Relaxed structures from a DFT study of the reaction Co(C5H5)(CO)* → Co(C5H5)* + CO* (further dissociation; following CoCp(CO)2 → Co(C5H5)(CO)* + CO*; the grafted Co is bonded to three Ir of the surface) on bare Ir(111)

They can include metastable forms and reference structures, such as a clean host or a free molecule. Learned potentials proposed many of the starting structures, and made any amorphous part.

A slab (C7CoH5Ir64O2), relaxed in r2SCAN+rVV10 with the first 32 atoms held:
79
Lattice="10.8437 0 0 -5.4218 9.3909 0 0 0 25" pbc="T T F"
Ir 0 1.565 6
Ir 2.711 1.565 6
Ir 5.422 1.565 6
Ir 8.133 1.565 6
Ir -1.355 3.913 6
Ir 1.355 3.913 6
Ir 4.066 3.913 6
Ir 6.777 3.913 6
Ir -2.711 6.261 6
Ir 0 6.261 6
Ir 2.711 6.261 6
Ir 5.422 6.261 6
Ir -4.066 8.608 6
Ir -1.355 8.608 6
Ir 1.355 8.608 6
Ir 4.066 8.608 6
Ir 1.355 0.783 8.213
Ir 4.066 0.783 8.213
Ir 6.777 0.783 8.213
Ir 9.488 0.783 8.213
Ir 0 3.13 8.213
Ir 2.711 3.13 8.213
Ir 5.422 3.13 8.213
Ir 8.133 3.13 8.213
Ir -1.356 5.478 8.213
Ir 1.355 5.478 8.213
Ir 4.066 5.478 8.213
Ir 6.777 5.478 8.213
Ir -2.711 7.826 8.213
Ir 0 7.826 8.213
Ir 2.711 7.826 8.213
Ir 5.422 7.826 8.213
Ir 0.003 0.009 10.382
Ir 2.711 0.015 10.403
Ir 8.126 0.005 10.389
Ir 4.053 2.341 10.434
Ir -1.35 2.352 10.388
Ir 1.358 2.35 10.405
Ir 6.76 2.352 10.4
Ir -2.699 4.705 10.366
Ir 0.004 4.693 10.394
Ir 2.702 4.696 10.377
Ir 5.415 4.682 10.403
Ir -4.066 7.045 10.386
Ir -1.357 7.043 10.391
Ir 1.351 7.036 10.39
Ir 4.06 7.039 10.385
Ir -0.009 9.39 10.375
Ir -0.032 1.525 12.555
Ir 5.428 1.563 12.638
Ir 8.143 1.558 12.566
Ir -1.392 3.896 12.626
Ir 1.385 3.922 12.624
Ir 4.079 3.919 12.634
Ir 6.79 3.932 12.596
Ir -2.744 6.271 12.55
Ir -0.004 6.299 12.643
Ir 2.744 6.274 12.557
Ir 5.417 6.284 12.565
Ir -4.089 8.581 12.559
Ir -1.331 8.603 12.561
Ir 1.351 8.613 12.562
Ir 4.058 8.602 12.565
Ir 2.684 1.544 12.81
C -0.023 4.713 13.997
Co 5.592 3.15 14.509
C 2.448 1.427 14.616
O -0.017 4.676 15.188
O 2.265 1.334 15.749
H 7.76 4.353 15.79
H 7.428 1.694 16.02
C 6.825 3.848 15.98
H 5.332 5.512 15.973
C 6.649 2.437 16.105
C 5.542 4.459 16.081
C 5.259 2.178 16.284
C 4.574 3.427 16.264
H 3.507 3.569 16.333
H 4.805 1.204 16.372

A slab (C7CoH5Ir64O2, net moment 1.2 μB), relaxed in r2SCAN+rVV10 with the first 32 atoms held:
79
Lattice="10.8437 0 0 -5.4218 9.3909 0 0 0 25" pbc="T T F"
Ir 0 1.565 6
Ir 2.711 1.565 6
Ir 5.422 1.565 6
Ir 8.133 1.565 6
Ir -1.355 3.913 6
Ir 1.355 3.913 6
Ir 4.066 3.913 6
Ir 6.777 3.913 6
Ir -2.711 6.261 6
Ir 0 6.261 6
Ir 2.711 6.261 6
Ir 5.422 6.261 6
Ir -4.066 8.608 6
Ir -1.355 8.608 6
Ir 1.355 8.608 6
Ir 4.066 8.608 6
Ir 1.355 0.783 8.213
Ir 4.066 0.783 8.213
Ir 6.777 0.783 8.213
Ir 9.488 0.783 8.213
Ir 0 3.13 8.213
Ir 2.711 3.13 8.213
Ir 5.422 3.13 8.213
Ir 8.133 3.13 8.213
Ir -1.356 5.478 8.213
Ir 1.355 5.478 8.213
Ir 4.066 5.478 8.213
Ir 6.777 5.478 8.213
Ir -2.711 7.826 8.213
Ir 0 7.826 8.213
Ir 2.711 7.826 8.213
Ir 5.422 7.826 8.213
Ir 0.003 0.009 10.383
Ir 2.711 0.016 10.403
Ir 5.412 0 10.378
Ir 8.128 0.004 10.387
Ir 1.358 2.349 10.406
Ir 4.05 2.341 10.43
Ir -1.348 2.351 10.388
Ir 6.762 2.351 10.398
Ir -2.705 4.702 10.379
Ir 0.004 4.693 10.392
Ir 2.699 4.696 10.378
Ir 5.413 4.683 10.399
Ir -4.067 7.046 10.387
Ir -1.359 7.043 10.391
Ir 1.352 7.036 10.388
Ir 4.061 7.039 10.384
Ir -0.028 1.524 12.555
Ir 5.443 1.554 12.623
Ir 8.146 1.558 12.565
Ir -1.388 3.896 12.629
Ir 1.387 3.922 12.624
Ir 4.071 3.932 12.621
Ir 6.794 3.922 12.591
Ir -2.741 6.275 12.553
Ir -0.001 6.299 12.641
Ir 2.743 6.276 12.557
Ir 5.42 6.281 12.566
Ir -4.085 8.584 12.559
Ir -1.332 8.6 12.562
Ir 1.353 8.611 12.562
Ir 4.06 8.602 12.563
Ir 2.692 1.546 12.823
C -0.022 4.712 13.997
Co 5.492 3.167 14.507
C 2.48 1.441 14.632
O -0.013 4.681 15.189
H 7.779 4.447 15.714
O 2.315 1.361 15.769
C 6.853 3.941 15.944
H 7.465 1.795 16.021
H 5.353 5.598 15.96
C 6.687 2.537 16.117
C 5.572 4.548 16.084
C 5.313 2.279 16.381
C 4.62 3.525 16.36
H 4.873 1.307 16.542
H 3.56 3.67 16.502

A slab (C7CoH5Ir64O2), relaxed in r2SCAN+rVV10 with the first 32 atoms held:
79
Lattice="10.8437 0 0 -5.4218 9.3909 0 0 0 25" pbc="T T F"
Ir 0 1.565 6
Ir 2.711 1.565 6
Ir 5.422 1.565 6
Ir 8.133 1.565 6
Ir -1.355 3.913 6
Ir 1.355 3.913 6
Ir 4.066 3.913 6
Ir 6.777 3.913 6
Ir -2.711 6.261 6
Ir 0 6.261 6
Ir 2.711 6.261 6
Ir 5.422 6.261 6
Ir -4.066 8.608 6
Ir -1.355 8.608 6
Ir 1.355 8.608 6
Ir 4.066 8.608 6
Ir 1.355 0.783 8.213
Ir 4.066 0.783 8.213
Ir 6.777 0.783 8.213
Ir 9.488 0.783 8.213
Ir 0 3.13 8.213
Ir 2.711 3.13 8.213
Ir 5.422 3.13 8.213
Ir 8.133 3.13 8.213
Ir -1.356 5.478 8.213
Ir 1.355 5.478 8.213
Ir 4.066 5.478 8.213
Ir 6.777 5.478 8.213
Ir -2.711 7.826 8.213
Ir 0 7.826 8.213
Ir 2.711 7.826 8.213
Ir 5.422 7.826 8.213
Ir -0.005 0.009 10.389
Ir 2.708 0.026 10.421
Ir -1.35 2.347 10.377
Ir 6.77 2.347 10.389
Ir 1.357 2.356 10.41
Ir 4.061 2.354 10.395
Ir -2.705 4.694 10.389
Ir -0.003 4.692 10.402
Ir 2.702 4.681 10.408
Ir 5.421 4.694 10.381
Ir -4.064 7.044 10.384
Ir -1.356 7.036 10.394
Ir 1.355 7.036 10.381
Ir 4.052 7.042 10.388
Ir -0.01 9.388 10.39
Ir 2.704 9.39 10.39
Ir 5.449 1.544 12.565
Ir -0.043 1.551 12.559
Ir 8.13 1.576 12.561
Ir 1.397 3.896 12.626
Ir 4.071 3.911 12.594
Ir 6.754 3.901 12.56
Ir 5.407 6.249 12.554
Ir -2.765 6.279 12.572
Ir 2.704 6.285 12.562
Ir -4.1 8.58 12.556
Ir -1.344 8.601 12.564
Ir 1.341 8.593 12.567
Ir 4.058 8.606 12.567
Ir -1.379 3.897 12.669
Ir -0.003 6.262 12.675
Ir 2.703 1.528 12.774
C -0.917 5.203 14.14
C 2.485 1.301 14.671
Co 2.862 3.258 14.653
H 3.433 6 15.177
O -1.036 5.261 15.315
O 2.27 0.542 15.539
C 3.277 5.038 15.646
H 5.338 4.164 15.675
C 4.291 4.071 15.921
H 1.067 4.998 15.988
C 2.026 4.516 16.086
C 3.665 2.96 16.535
C 2.262 3.237 16.64
H 4.15 2.042 16.831
H 1.515 2.564 17.027

A slab (C7CoH5Ir64O2), relaxed in r2SCAN+rVV10 with the first 32 atoms held:
79
Lattice="10.8437 0 0 -5.4218 9.3909 0 0 0 25" pbc="T T F"
Ir 0 1.565 6
Ir 2.711 1.565 6
Ir 5.422 1.565 6
Ir 8.133 1.565 6
Ir -1.356 3.913 6
Ir 1.356 3.913 6
Ir 4.066 3.913 6
Ir 6.777 3.913 6
Ir -2.711 6.261 6
Ir 0 6.261 6
Ir 2.711 6.261 6
Ir 5.422 6.261 6
Ir -4.066 8.608 6
Ir -1.356 8.608 6
Ir 1.356 8.608 6
Ir 4.066 8.608 6
Ir 1.356 0.783 8.214
Ir 4.066 0.783 8.214
Ir 6.777 0.783 8.214
Ir 9.488 0.783 8.214
Ir 0 3.13 8.214
Ir 2.711 3.13 8.214
Ir 5.422 3.13 8.214
Ir 8.133 3.13 8.214
Ir -1.356 5.478 8.214
Ir 1.356 5.478 8.214
Ir 4.066 5.478 8.214
Ir 6.777 5.478 8.214
Ir -2.711 7.826 8.214
Ir 0 7.826 8.214
Ir 2.711 7.826 8.214
Ir 5.422 7.826 8.214
Ir 0.001 0.009 10.388
Ir 2.708 0.026 10.418
Ir 5.413 0.006 10.388
Ir 8.13 0 10.385
Ir 6.768 2.344 10.391
Ir -1.348 2.356 10.388
Ir 1.356 2.356 10.416
Ir 4.058 2.36 10.396
Ir 0.002 4.687 10.402
Ir 2.702 4.681 10.403
Ir 5.417 4.688 10.389
Ir 8.131 4.694 10.379
Ir -1.357 7.039 10.395
Ir 1.35 7.034 10.388
Ir 4.059 7.033 10.386
Ir 6.777 7.038 10.384
Ir -0.043 1.501 12.555
Ir 5.437 1.548 12.569
Ir 8.12 1.556 12.565
Ir 4.046 3.915 12.574
Ir 6.789 3.903 12.556
Ir 5.418 6.24 12.553
Ir -2.725 6.252 12.561
Ir 0.002 6.298 12.571
Ir 2.708 6.285 12.563
Ir -4.087 8.562 12.556
Ir -1.349 8.587 12.563
Ir 1.357 8.607 12.567
Ir 4.06 8.589 12.563
Ir -1.371 3.901 12.664
Ir 2.705 1.511 12.769
Ir 1.367 3.922 12.807
C -0.08 3.997 14.214
C 2.294 1.374 14.663
Co 3.109 3.135 14.697
H 4.607 5.535 15.184
O -0.196 4.056 15.387
O 1.823 0.674 15.481
H 5.748 3.156 15.72
C 4.125 4.692 15.656
H 2.022 5.401 15.925
C 4.734 3.44 15.959
C 2.764 4.631 16.072
C 3.755 2.624 16.587
C 2.534 3.359 16.659
H 3.894 1.602 16.901
H 1.589 2.995 17.03

A slab (C7CoH5Ir64O2), relaxed in r2SCAN+rVV10 with the first 32 atoms held:
79
Lattice="10.8437 0 0 -5.4218 9.3909 0 0 0 25" pbc="T T F"
Ir 0 1.565 6
Ir 2.711 1.565 6
Ir 5.422 1.565 6
Ir 8.133 1.565 6
Ir -1.355 3.913 6
Ir 1.355 3.913 6
Ir 4.066 3.913 6
Ir 6.777 3.913 6
Ir -2.711 6.261 6
Ir 0 6.261 6
Ir 2.711 6.261 6
Ir 5.422 6.261 6
Ir -4.066 8.608 6
Ir -1.355 8.608 6
Ir 1.355 8.608 6
Ir 4.066 8.608 6
Ir 1.355 0.783 8.213
Ir 4.066 0.783 8.213
Ir 6.777 0.783 8.213
Ir 9.488 0.783 8.213
Ir 0 3.13 8.213
Ir 2.711 3.13 8.213
Ir 5.422 3.13 8.213
Ir 8.133 3.13 8.213
Ir -1.356 5.478 8.213
Ir 1.355 5.478 8.213
Ir 4.066 5.478 8.213
Ir 6.777 5.478 8.213
Ir -2.711 7.826 8.213
Ir 0 7.826 8.213
Ir 2.711 7.826 8.213
Ir 5.422 7.826 8.213
Ir 0 0.007 10.384
Ir 2.71 0.025 10.418
Ir 5.413 0.002 10.39
Ir 6.765 2.343 10.39
Ir -1.347 2.352 10.384
Ir 1.356 2.355 10.416
Ir 4.061 2.359 10.393
Ir -2.709 4.697 10.385
Ir 0.002 4.691 10.395
Ir 2.698 4.685 10.409
Ir 5.418 4.69 10.384
Ir -4.066 7.044 10.382
Ir -1.36 7.036 10.392
Ir 1.351 7.033 10.384
Ir 4.055 7.038 10.383
Ir 2.705 9.389 10.385
Ir -0.049 1.517 12.554
Ir 5.436 1.548 12.57
Ir 8.124 1.564 12.562
Ir -1.393 3.889 12.631
Ir 4.058 3.913 12.578
Ir 6.778 3.905 12.557
Ir 5.415 6.246 12.55
Ir -2.747 6.267 12.56
Ir -0.004 6.284 12.634
Ir 2.732 6.299 12.562
Ir -4.09 8.57 12.554
Ir -1.345 8.586 12.565
Ir 1.347 8.601 12.568
Ir 4.061 8.599 12.562
Ir 1.384 3.912 12.733
Ir 2.696 1.519 12.757
C -0.049 4.698 14.035
C 2.195 1.432 14.645
Co 3.053 3.147 14.685
O -0.164 4.751 15.222
H 4.827 5.362 15.171
O 1.658 0.746 15.436
C 4.208 4.613 15.64
H 2.201 5.599 15.731
H 5.606 2.886 15.887
C 4.626 3.313 16.042
C 2.825 4.749 15.959
C 3.512 2.667 16.643
C 2.393 3.547 16.587
H 1.386 3.331 16.908
H 3.498 1.656 17.018

A slab (C7CoH5Ir64O2), relaxed in r2SCAN+rVV10 with the first 32 atoms held:
79
Lattice="10.8437 0 0 -5.4218 9.3909 0 0 0 25" pbc="T T F"
Ir 0 1.565 6
Ir 2.711 1.565 6
Ir 5.422 1.565 6
Ir 8.133 1.565 6
Ir -1.355 3.913 6
Ir 1.355 3.913 6
Ir 4.066 3.913 6
Ir 6.777 3.913 6
Ir -2.711 6.261 6
Ir 0 6.261 6
Ir 2.711 6.261 6
Ir 5.422 6.261 6
Ir -4.066 8.608 6
Ir -1.355 8.608 6
Ir 1.355 8.608 6
Ir 4.066 8.608 6
Ir 1.355 0.783 8.213
Ir 4.066 0.783 8.213
Ir 6.777 0.783 8.213
Ir 9.488 0.783 8.213
Ir 0 3.13 8.213
Ir 2.711 3.13 8.213
Ir 5.422 3.13 8.213
Ir 8.133 3.13 8.213
Ir -1.356 5.478 8.213
Ir 1.355 5.478 8.213
Ir 4.066 5.478 8.213
Ir 6.777 5.478 8.213
Ir -2.711 7.826 8.213
Ir 0 7.826 8.213
Ir 2.711 7.826 8.213
Ir 5.422 7.826 8.213
Ir -0.002 0.007 10.375
Ir 5.418 0.009 10.385
Ir 8.129 -0.001 10.391
Ir -1.348 2.345 10.388
Ir 4.054 2.347 10.4
Ir 6.767 2.338 10.396
Ir 1.355 2.351 10.412
Ir -2.704 4.703 10.387
Ir 0 4.695 10.388
Ir 2.704 4.69 10.405
Ir 5.433 4.698 10.368
Ir -1.362 7.042 10.396
Ir 1.35 7.035 10.386
Ir 4.061 7.041 10.385
Ir -4.063 7.05 10.389
Ir -2.71 9.382 10.389
Ir -0.024 1.515 12.564
Ir 2.681 1.587 12.609
Ir 5.422 1.558 12.579
Ir 8.127 1.559 12.568
Ir -1.387 3.88 12.629
Ir 6.774 3.899 12.557
Ir 4.07 3.953 12.602
Ir -2.751 6.219 12.574
Ir 5.4 6.24 12.557
Ir 0.017 6.273 12.63
Ir 2.733 6.304 12.565
Ir 1.334 8.602 12.566
Ir 4.077 8.6 12.562
Ir 1.386 3.889 12.719
Ir -4.081 8.599 12.663
Ir -1.344 8.601 12.664
C -0.025 4.708 14.027
C -2.693 8.229 14.119
Co 3.081 2.978 14.523
O -0.14 4.764 15.213
O -2.717 8.07 15.29
H 5.185 1.831 15.939
H 4.938 4.515 15.93
C 4.266 2.383 16.072
C 4.136 3.806 16.067
H 2.31 5.097 16.141
H 2.733 0.761 16.214
C 2.964 1.815 16.214
C 2.754 4.114 16.18
H 0.957 2.793 16.314
C 2.031 2.881 16.272

A slab (C7CoH5Ir64O2), relaxed in r2SCAN+rVV10 with the first 32 atoms held:
79
Lattice="10.8437 0 0 -5.4218 9.3909 0 0 0 25" pbc="T T F"
Ir 0 1.565 6
Ir 2.711 1.565 6
Ir 5.422 1.565 6
Ir 8.133 1.565 6
Ir -1.355 3.913 6
Ir 1.355 3.913 6
Ir 4.066 3.913 6
Ir 6.777 3.913 6
Ir -2.711 6.261 6
Ir 0 6.261 6
Ir 2.711 6.261 6
Ir 5.422 6.261 6
Ir -4.066 8.608 6
Ir -1.355 8.608 6
Ir 1.355 8.608 6
Ir 4.066 8.608 6
Ir 1.355 0.783 8.213
Ir 4.066 0.783 8.213
Ir 6.777 0.783 8.213
Ir 9.488 0.783 8.213
Ir 0 3.13 8.213
Ir 2.711 3.13 8.213
Ir 5.422 3.13 8.213
Ir 8.133 3.13 8.213
Ir -1.356 5.478 8.213
Ir 1.355 5.478 8.213
Ir 4.066 5.478 8.213
Ir 6.777 5.478 8.213
Ir -2.711 7.826 8.213
Ir 0 7.826 8.213
Ir 2.711 7.826 8.213
Ir 5.422 7.826 8.213
Ir 0.005 0.014 10.384
Ir 2.712 0.002 10.385
Ir 5.412 0.01 10.384
Ir 8.129 0 10.385
Ir -1.345 2.35 10.383
Ir 4.051 2.349 10.407
Ir 6.766 2.344 10.387
Ir 1.356 2.35 10.423
Ir -2.707 4.702 10.384
Ir 0 4.697 10.385
Ir 2.702 4.686 10.406
Ir 5.429 4.702 10.367
Ir -4.06 7.048 10.381
Ir -1.366 7.04 10.391
Ir 1.355 7.033 10.384
Ir 4.056 7.039 10.386
Ir -0.048 1.535 12.563
Ir 5.464 1.568 12.568
Ir 8.128 1.568 12.564
Ir -1.396 3.887 12.622
Ir 4.069 3.912 12.595
Ir 6.769 3.907 12.555
Ir -2.746 6.239 12.551
Ir 0.001 6.292 12.625
Ir 2.735 6.297 12.566
Ir 5.415 6.258 12.552
Ir -4.109 8.583 12.617
Ir -1.33 8.594 12.622
Ir 1.343 8.6 12.568
Ir 4.064 8.603 12.564
Ir 1.373 3.893 12.733
Ir 2.706 1.589 12.754
C -0.057 4.722 14.024
C -2.719 9.336 14.027
Co 2.983 3.33 14.601
O -0.222 4.793 15.203
O -2.752 9.115 15.198
H 4.749 5.219 15.622
C 4.047 4.456 15.923
H 5.3 2.604 15.968
H 2.1 5.559 15.995
C 4.338 3.074 16.111
C 2.647 4.637 16.124
C 3.12 2.41 16.443
C 2.078 3.371 16.454
H 3.004 1.35 16.588
H 1.03 3.178 16.612

A slab (C7CoH5Ir64O2), relaxed in r2SCAN+rVV10 with the first 32 atoms held:
79
Lattice="10.8437 0 0 -5.4218 9.3909 0 0 0 25" pbc="T T F"
Ir 0 1.565 6
Ir 2.711 1.565 6
Ir 5.422 1.565 6
Ir 8.133 1.565 6
Ir -1.355 3.913 6
Ir 1.355 3.913 6
Ir 4.066 3.913 6
Ir 6.777 3.913 6
Ir -2.711 6.261 6
Ir 0 6.261 6
Ir 2.711 6.261 6
Ir 5.422 6.261 6
Ir -4.066 8.608 6
Ir -1.355 8.608 6
Ir 1.355 8.608 6
Ir 4.066 8.608 6
Ir 1.355 0.783 8.213
Ir 4.066 0.783 8.213
Ir 6.777 0.783 8.213
Ir 9.488 0.783 8.213
Ir 0 3.13 8.213
Ir 2.711 3.13 8.213
Ir 5.422 3.13 8.213
Ir 8.133 3.13 8.213
Ir -1.356 5.478 8.213
Ir 1.355 5.478 8.213
Ir 4.066 5.478 8.213
Ir 6.777 5.478 8.213
Ir -2.711 7.826 8.213
Ir 0 7.826 8.213
Ir 2.711 7.826 8.213
Ir 5.422 7.826 8.213
Ir 0.005 0.014 10.384
Ir 2.712 0.002 10.385
Ir 5.412 0.01 10.384
Ir 8.13 0 10.385
Ir -1.344 2.349 10.383
Ir 4.052 2.349 10.404
Ir 6.766 2.344 10.386
Ir 1.355 2.351 10.423
Ir -2.706 4.703 10.383
Ir 0.001 4.698 10.385
Ir 2.703 4.685 10.409
Ir 5.428 4.702 10.367
Ir -4.061 7.049 10.382
Ir -1.365 7.04 10.391
Ir 1.356 7.033 10.384
Ir 4.055 7.039 10.387
Ir -0.049 1.536 12.562
Ir 5.464 1.568 12.565
Ir 8.128 1.568 12.563
Ir -1.398 3.886 12.617
Ir 4.068 3.916 12.597
Ir 6.769 3.907 12.553
Ir -2.747 6.238 12.551
Ir 0.001 6.293 12.624
Ir 2.734 6.297 12.569
Ir 5.414 6.257 12.554
Ir -4.108 8.584 12.622
Ir -1.33 8.595 12.623
Ir 1.343 8.601 12.567
Ir 4.064 8.604 12.564
Ir 2.702 1.589 12.737
Ir 1.374 3.895 12.749
C -0.053 4.723 14.024
C -2.721 9.324 14.026
Co 3.015 3.273 14.6
O -0.258 4.801 15.196
O -2.74 9.148 15.205
H 5.534 3.858 15.626
C 4.523 3.627 15.925
H 4.51 1.389 15.984
H 3.543 5.635 15.985
C 3.983 2.321 16.117
C 3.47 4.566 16.12
C 2.601 2.457 16.448
C 2.288 3.839 16.447
H 1.912 1.643 16.601
H 1.31 4.265 16.596

A slab (C7CoH5Ir64O2), relaxed in r2SCAN+rVV10 with the first 32 atoms held:
79
Lattice="10.8437 0 0 -5.4218 9.3909 0 0 0 25" pbc="T T F"
Ir 0 1.565 6
Ir 2.711 1.565 6
Ir 5.422 1.565 6
Ir 8.133 1.565 6
Ir -1.356 3.913 6
Ir 1.356 3.913 6
Ir 4.066 3.913 6
Ir 6.777 3.913 6
Ir -2.711 6.261 6
Ir 0 6.261 6
Ir 2.711 6.261 6
Ir 5.422 6.261 6
Ir -4.066 8.608 6
Ir -1.356 8.608 6
Ir 1.356 8.608 6
Ir 4.066 8.608 6
Ir 1.356 0.783 8.214
Ir 4.066 0.783 8.214
Ir 6.777 0.783 8.214
Ir 9.488 0.783 8.214
Ir 0 3.13 8.214
Ir 2.711 3.13 8.214
Ir 5.422 3.13 8.214
Ir 8.133 3.13 8.214
Ir -1.356 5.478 8.214
Ir 1.356 5.478 8.214
Ir 4.066 5.478 8.214
Ir 6.777 5.478 8.214
Ir -2.711 7.826 8.214
Ir 0 7.826 8.214
Ir 2.711 7.826 8.214
Ir 5.422 7.826 8.214
Ir 0.002 0.019 10.402
Ir 2.71 0.013 10.398
Ir 5.412 0.003 10.389
Ir 8.134 0.003 10.389
Ir -1.342 2.348 10.408
Ir 1.348 2.346 10.415
Ir 4.054 2.349 10.397
Ir 6.769 2.349 10.394
Ir -2.709 4.69 10.391
Ir 0.005 4.688 10.394
Ir 2.697 4.686 10.394
Ir 5.415 4.689 10.389
Ir -1.357 7.046 10.378
Ir 1.347 7.035 10.392
Ir 4.06 7.047 10.389
Ir -4.065 7.054 10.391
Ir 5.46 1.542 12.599
Ir 2.711 1.552 12.604
Ir 8.113 1.556 12.562
Ir -1.41 3.912 12.569
Ir 6.787 3.93 12.563
Ir 4.079 3.961 12.605
Ir -2.717 6.266 12.563
Ir 2.762 6.284 12.56
Ir 5.433 6.263 12.564
Ir -4.047 8.597 12.564
Ir -1.342 8.573 12.562
Ir 1.353 8.619 12.568
Ir 4.057 8.593 12.562
Ir 1.362 3.941 12.654
Ir -0.005 6.284 12.689
Ir -0.005 1.547 12.799
C 0.584 5.056 14.165
Co 4.129 2.376 14.441
C -0.013 1.542 14.625
O 0.539 4.992 15.343
O -0.009 1.54 15.776
H 6.419 2.867 15.949
H 5.347 0.398 15.985
C 5.369 2.635 16.043
H 4.4 4.651 16.032
H 2.669 0.656 16.094
C 4.802 1.326 16.063
C 3.385 1.464 16.114
C 3.074 2.855 16.134
H 2.085 3.289 16.122
C 4.3 3.578 16.085
